Relaxed structures: Pm-3n Mo3Si(111) on R-3m Bi2Se3(0001)

1 cell of Mo3Si(111) on 3 of Bi2Se3(0001), with [10-1] along [10-10]; the film is strained by +4.0% and +4.0% in the plane and −2.7% along its normal. The learned potential PET-MAD placed the film on the substrate, for up to three pairs of terminations. DFT then relaxed up to 6 Å on each side of the interface, with the rest of the substrate held and the rest of the film rigid, and the same atoms of each slab alone.

The interface (18 Bi, 27 Mo, 27 Se and 9 Si atoms), relaxed in r2SCAN+rVV10:
81
Lattice="0 7.1838 0 -6.2213 -3.5919 0 0 0 53.76" pbc="T T F"
Se -6.213 -3.585 6.914
Se -4.139 0.007 6.914
Se -2.066 3.599 6.914
Bi -4.141 -2.388 8.452
Bi -6.215 1.204 8.452
Bi -2.067 1.204 8.452
Se -6.216 -1.194 10.389
Se -2.069 -1.194 10.389
Se -4.143 2.398 10.389
Bi -4.148 0 12.308
Bi 0 0 12.308
Bi -2.074 3.592 12.308
Se -4.148 -2.395 13.867
Se -2.074 1.197 13.867
Se 0 4.789 13.867
Se -2.074 -1.197 16.613
Se -4.148 2.395 16.613
Se 0 2.395 16.613
Bi -4.148 0 18.172
Bi 0 0 18.172
Bi -2.074 3.592 18.172
Se -4.148 -2.395 20.108
Se -2.074 1.197 20.108
Se 0 4.789 20.108
Bi -2.074 -1.197 22.043
Bi -4.148 2.395 22.043
Bi 0 2.395 22.043
Se -4.148 0 23.602
Se 0 0 23.602
Se -2.074 3.592 23.602
Se -4.148 -2.395 26.349
Se -2.074 1.197 26.349
Se 0 4.789 26.349
Bi -2.074 -1.197 27.907
Bi -4.148 2.395 27.907
Bi 0 2.395 27.907
Se -4.158 -0.024 29.802
Se -2.065 3.618 29.807
Se -6.156 -3.54 29.895
Bi -2.212 0.55 31.59
Bi -0.58 5.065 31.552
Se -0.382 2.5 33.611
Bi -3.471 4.193 33.77
Se -4.017 1.291 33.986
Se -1.504 6.103 34.723
Mo -6.122 0.634 35.488
Mo -2.038 2.109 35.514
Mo -5.309 -1.938 35.64
Si -4.502 2.73 36.398
Mo -2.362 4.536 36.733
Mo -4.051 -0.057 36.86
Mo -0.92 0.181 36.853
Si -0.418 2.781 37.638
Mo -2.98 1.821 38.285
Mo -6.074 1.882 38.266
Mo -4.459 4.534 38.26
Si -2.43 -0.87 38.869
Mo -5.025 0.047 39.615
Mo -0.349 0.944 39.628
Mo -1.925 3.629 39.61
Si -4.511 2.751 40.309
Mo -3.98 -1.741 40.961
Mo -2.431 0.945 40.96
Mo -0.881 5.447 40.962
Si -0.357 2.748 41.647
Mo -4.513 0.947 42.327
Mo -2.94 3.638 42.327
Mo -6.057 3.657 42.327
Si -2.433 -0.844 43.044
Mo -5.026 -1.735 43.705
Mo -1.903 1.85 43.704
Mo -0.361 4.536 43.701
Si -4.505 2.747 44.319
Mo -0.8 0.002 45.094
Mo -3.981 0.15 45.096
Mo -2.512 4.5 45.094
Si -0.359 2.749 45.675
Mo -5.974 1.755 46.249
Mo -4.627 4.503 46.245
Mo -2.914 1.977 46.25
Si -2.432 -0.842 46.867

The strained slab of Pm-3n Mo3Si(111) alone (27 Mo and 9 Si atoms), relaxed in r2SCAN+rVV10:
36
Lattice="0 7.1838 0 -6.2213 -3.5919 0 0 0 25.6" pbc="T T F"
Mo -5.19 -1.85 7.259
Mo -1.98 2.127 7.261
Mo -0.141 4.534 7.263
Si -4.511 2.801 7.693
Mo -4.078 0.01 8.299
Mo -0.927 0.237 8.302
Mo -2.314 4.58 8.3
Si -0.365 2.805 9.196
Mo -6.056 1.931 9.724
Mo -2.987 1.905 9.729
Mo -4.502 4.575 9.726
Si -2.436 -0.791 10.348
Mo -5.02 0.127 11.118
Mo -0.359 0.992 11.119
Mo -1.939 3.7 11.116
Si -4.514 2.805 11.797
Mo -3.989 -1.684 12.456
Mo -2.44 1.001 12.455
Mo -0.891 5.504 12.456
Si -0.367 2.804 13.141
Mo -6.066 -3.471 13.822
Mo -4.523 1.003 13.821
Mo -2.949 3.694 13.821
Si -2.443 -0.788 14.539
Mo -5.035 -1.679 15.2
Mo -1.913 1.906 15.198
Mo -0.371 4.592 15.196
Si -4.515 2.803 15.814
Mo -0.809 0.058 16.589
Mo -3.99 0.206 16.59
Mo -2.522 4.557 16.589
Si -0.369 2.805 17.17
Mo -4.636 -2.625 17.74
Mo -5.984 1.811 17.744
Mo -2.923 2.034 17.745
Si -2.442 -0.786 18.361

The interface (18 Bi, 27 Mo, 27 Se and 9 Si atoms), relaxed in r2SCAN+rVV10:
81
Lattice="0 7.1838 0 -6.2213 -3.5919 0 0 0 53.76" pbc="T T F"
Se -6.213 -3.585 7.161
Se -4.139 0.007 7.161
Se -2.066 3.599 7.161
Bi -4.141 -2.388 8.7
Bi -6.215 1.204 8.7
Bi -2.067 1.204 8.7
Se -6.216 -1.194 10.636
Se -2.069 -1.194 10.636
Se -4.143 2.398 10.636
Bi -4.148 0 12.555
Bi 0 0 12.555
Bi -2.074 3.592 12.555
Se -4.148 -2.395 14.114
Se -2.074 1.197 14.114
Se 0 4.789 14.114
Se -2.074 -1.197 16.86
Se -4.148 2.395 16.86
Se 0 2.395 16.86
Bi -4.148 0 18.419
Bi 0 0 18.419
Bi -2.074 3.592 18.419
Se -4.148 -2.395 20.355
Se -2.074 1.197 20.355
Se 0 4.789 20.355
Bi -2.074 -1.197 22.29
Bi -4.148 2.395 22.29
Bi 0 2.395 22.29
Se -4.148 0 23.849
Se 0 0 23.849
Se -2.074 3.592 23.849
Se -4.148 -2.395 26.596
Se -2.074 1.197 26.596
Se 0 4.789 26.596
Bi -2.074 -1.197 28.154
Bi -4.148 2.395 28.154
Bi 0 2.395 28.154
Se -0.008 0.038 30.044
Se -4.151 -0.095 30.105
Se -2.055 3.605 30.102
Bi -4.071 4.725 31.695
Bi -2.482 1.237 31.954
Bi -5.47 1.709 33.315
Se -2.163 -1.046 33.524
Se -6.054 -1.178 33.619
Se -2.911 3.174 34.297
Si -4.748 -0.44 35.484
Mo -2.657 5.089 35.924
Mo -4.487 2.197 35.973
Mo -1.21 2.181 35.952
Si -0.663 6.73 36.683
Mo -4.734 -2.227 37.311
Mo -3.275 0.534 37.324
Mo -0.218 3.944 37.286
Si -2.767 3.17 37.943
Mo -0.692 1.322 38.662
Mo -5.374 2.263 38.687
Mo -2.202 5.835 38.675
Si -4.825 -0.451 39.305
Mo -2.743 1.366 40.026
Mo -4.302 4.025 40.022
Mo -1.217 4.03 40.025
Si -0.675 6.733 40.7
Mo -3.273 -1.342 41.387
Mo -4.822 1.339 41.386
Mo -0.15 2.246 41.386
Si -2.752 3.143 42.071
Mo -2.236 0.46 42.745
Mo -5.328 4.04 42.744
Mo -0.68 4.926 42.744
Si -4.825 -0.451 43.483
Mo -4.279 2.227 44.146
Mo -1.19 2.275 44.146
Mo -2.774 4.924 44.145
Si -0.674 6.734 44.654
Mo -4.961 -2.279 45.492
Mo -3.167 0.344 45.489
Mo -0.116 4.176 45.493
Si -2.755 3.142 46.161
Mo -0.963 1.249 46.602
Mo -5.289 2.55 46.608
Mo -1.992 5.63 46.603

The strained slab of Pm-3n Mo3Si(111) alone (27 Mo and 9 Si atoms), relaxed in r2SCAN+rVV10:
36
Lattice="0 7.1838 0 -6.2213 -3.5919 0 0 0 25.6" pbc="T T F"
Si -4.888 -0.507 7.201
Mo -1.311 2.08 7.865
Mo -4.448 2.282 7.863
Mo -2.7 4.905 7.865
Si -0.74 6.679 8.419
Mo -4.777 -2.327 9.016
Mo -3.367 0.503 9.012
Mo -0.302 3.898 9.013
Si -2.818 3.089 9.765
Mo -0.755 1.27 10.402
Mo -5.421 2.203 10.405
Mo -2.273 5.784 10.405
Si -4.889 -0.505 11.058
Mo -2.81 1.298 11.782
Mo -4.37 3.971 11.784
Mo -1.272 3.989 11.785
Si -0.744 6.677 12.457
Mo -3.342 -1.397 13.143
Mo -4.891 1.284 13.142
Mo -0.219 2.191 13.143
Si -2.821 3.087 13.827
Mo -2.305 0.405 14.501
Mo -5.397 3.984 14.5
Mo -0.749 4.871 14.5
Si -4.894 -0.506 15.239
Mo -4.347 2.172 15.902
Mo -1.259 2.22 15.902
Mo -2.843 4.868 15.902
Si -0.743 6.679 16.41
Mo -5.03 -2.335 17.248
Mo -3.236 0.289 17.245
Mo -0.184 4.121 17.249
Si -2.824 3.087 17.917
Mo -1.032 1.194 18.358
Mo -5.358 2.495 18.364
Mo -2.06 5.574 18.359
